Relaxed structures: Pmmn Ag3Sn(100) on Cmcm KCuO2(110)

1 cell of Ag3Sn(100) on 1 of KCuO2(110), with [001] along [001]; the film is strained by +4.7% and +2.7% in the plane and −3.4% along its normal. The learned potential PET-MAD placed the film on the substrate, for up to three pairs of terminations. DFT then relaxed up to 6 Å on each side of the interface, with the rest of the substrate held and the rest of the film rigid, and the same atoms of each slab alone.

The interface (15 Ag, 12 Cu, 12 K, 24 O and 5 Sn atoms), relaxed in r2SCAN+rVV10:
68
Lattice="5.4063 0 0 0 6.1815 0 0 0 48" pbc="T T F"
K 4.056 0.856 7.206
O 0.019 5.05 8.096
O 2.691 5.05 8.1
Cu 1.355 3.853 8.341
Cu 4.058 3.885 8.345
O 2.718 2.685 8.634
O 5.395 2.684 8.629
K 1.352 0.643 9.653
K 4.056 2.689 11.219
O 0.025 0.595 12.075
O 2.678 0.595 12.075
Cu 1.352 5.602 12.511
Cu 4.055 5.657 12.49
O 2.729 4.483 12.926
O 5.381 4.483 12.926
K 1.352 2.365 13.712
K 4.055 4.209 15.321
O 0.025 2.091 16.107
O 2.678 2.091 16.107
Cu 1.352 0.916 16.543
Cu 4.055 0.972 16.523
O 2.729 5.979 16.958
O 5.381 5.979 16.958
K 1.352 3.862 17.744
K 4.055 5.705 19.354
O 0.025 3.588 20.14
O 2.678 3.588 20.14
Cu 1.352 2.413 20.576
Cu 4.055 2.468 20.555
O 2.729 1.294 20.991
O 5.381 1.294 20.991
K 1.352 5.358 21.776
K 4.055 1.02 23.386
O 0.025 5.084 24.172
O 2.678 5.084 24.172
Cu 1.352 3.909 24.608
Cu 4.055 3.965 24.587
O 2.721 2.818 25.101
O 5.388 2.815 25.092
K 1.347 0.643 25.701
K 4.077 2.781 27.38
O 2.692 0.691 28.052
O 5.395 0.68 28.081
K 1.386 2.797 28.37
Cu 4.028 5.843 28.736
Cu 1.347 5.849 28.783
O 5.368 4.683 29.354
O 2.703 4.756 29.426
Sn 5.245 3.934 31.332
Ag 0.042 1.031 31.418
Ag 2.594 2.518 31.521
Ag 2.666 5.662 31.511
Ag 0.81 5.506 33.647
Sn 3.568 0.927 33.727
Ag 0.884 2.443 33.804
Ag 3.472 4.049 33.766
Ag 5.391 0.922 36.025
Ag 2.608 2.463 36.025
Sn 5.332 4.013 36.025
Ag 2.602 5.563 36.024
Sn 3.518 0.924 38.343
Ag 0.823 2.528 38.33
Ag 3.56 4.018 38.319
Ag 0.823 5.5 38.328
Ag 0.018 0.923 40.568
Ag 2.611 2.522 40.572
Ag 2.602 5.508 40.573
Sn 5.369 4.017 40.825

The strained slab of Pmmn Ag3Sn(100) alone (15 Ag and 5 Sn atoms), relaxed in r2SCAN+rVV10:
20
Lattice="5.4063 0 0 0 6.1815 0 0 0 23.04" pbc="T T F"
Sn 5.336 4.083 6.795
Ag 0.065 0.996 6.971
Ag 2.59 2.6 6.965
Ag 2.585 5.569 6.965
Sn 3.536 0.993 9.175
Ag 0.84 2.587 9.236
Ag 3.556 4.085 9.242
Ag 0.836 5.581 9.235
Ag 5.396 0.992 11.524
Ag 2.613 2.533 11.524
Sn 5.338 4.083 11.524
Ag 2.607 5.633 11.523
Sn 3.523 0.994 13.842
Ag 0.828 2.598 13.829
Ag 3.565 4.088 13.818
Ag 0.829 5.57 13.827
Ag 0.023 0.993 16.067
Ag 2.616 2.592 16.07
Ag 2.607 5.578 16.072
Sn 5.374 4.087 16.323
